Relaxed crystal structures

Li2AuP (P63/mmc), relaxed in r2SCAN:
{"group": "P6_3/mmc", "cell": {"a": 4.268, "c": 7.754}, "sites": [["Li", "4f", "1/3", "2/3", 0.5821], ["Au", "2b", 0, 0, 0.25], ["P", "2c", "1/3", "2/3", 0.25]]}

Li3P (P63/mmc), relaxed in r2SCAN:
{"group": "P6_3/mmc", "cell": {"a": 4.229, "c": 7.557}, "sites": [["Li", "4f", "1/3", "2/3", 0.5843], ["Li", "2b", 0, 0, 0.25], ["P", "2c", "1/3", "2/3", 0.25]]}

RbLi2P (Pmmn), relaxed in r2SCAN:
{"group": "Pmmn", "origin": 2, "cell": {"a": 4.34, "b": 6.788, "c": 6.349}, "sites": [["P", "2a", 0.25, 0.25, 0.1334], ["Rb", "2b", 0.25, 0.75, 0.4049], ["Li", "4e", 0.25, 0.5625, 0.9165]]}

CsLi2P (Pmmn), relaxed in r2SCAN:
{"group": "Pmmn", "origin": 2, "cell": {"a": 4.365, "b": 6.928, "c": 6.654}, "sites": [["P", "2a", 0.25, 0.25, 0.1171], ["Cs", "2b", 0.25, 0.75, 0.4099], ["Li", "4e", 0.25, 0.5664, 0.9263]]}

Li3P (Fm-3m), relaxed in r2SCAN:
{"group": "Fm-3m", "cell": {"a": 5.929}, "sites": [["P", "4a", 0, 0, 0], ["Li", "4b", 0.5, 0.5, 0.5], ["Li", "8c", 0.25, 0.25, 0.25]]}

Li3P (P63/mmc), relaxed in LDA:
{"group": "P6_3/mmc", "cell": {"a": 4.137, "c": 7.389}, "sites": [["Li", "4f", "1/3", "2/3", 0.5847], ["Li", "2b", 0, 0, 0.25], ["P", "2c", "1/3", "2/3", 0.25]]}

Li4Ba2AlP (Pmm2), relaxed in r2SCAN:
{"group": "Pmm2", "cell": {"a": 4.591, "b": 6.349, "c": 7.032}, "sites": [["P", "1a", 0, 0, 0.19], ["Al", "1d", 0.5, 0.5, 0.7818], ["Ba", "1b", 0, 0.5, 0.3762], ["Ba", "1c", 0.5, 0, 0.5442], ["Li", "2g", 0, 0.2652, 0.9056], ["Li", "2h", 0.5, 0.2014, 0.0816]]}

Li3P (P6/mmm), relaxed in r2SCAN:
{"group": "P6/mmm", "cell": {"a": 4.379, "c": 4.757}, "sites": [["P", "1a", 0, 0, 0], ["Li", "1b", 0, 0, 0.5], ["Li", "2c", "1/3", "2/3", 0]]}

Li5MgSiP (P-6m2), relaxed in r2SCAN:
{"group": "P-6m2", "cell": {"a": 4.418, "c": 7.852}, "sites": [["Li", "1a", 0, 0, 0], ["Mg", "1b", 0, 0, 0.5], ["P", "1c", "1/3", "2/3", 0], ["Si", "1f", "2/3", "1/3", 0.5], ["Li", "2h", "1/3", "2/3", 0.3208], ["Li", "2i", "2/3", "1/3", 0.1605]]}
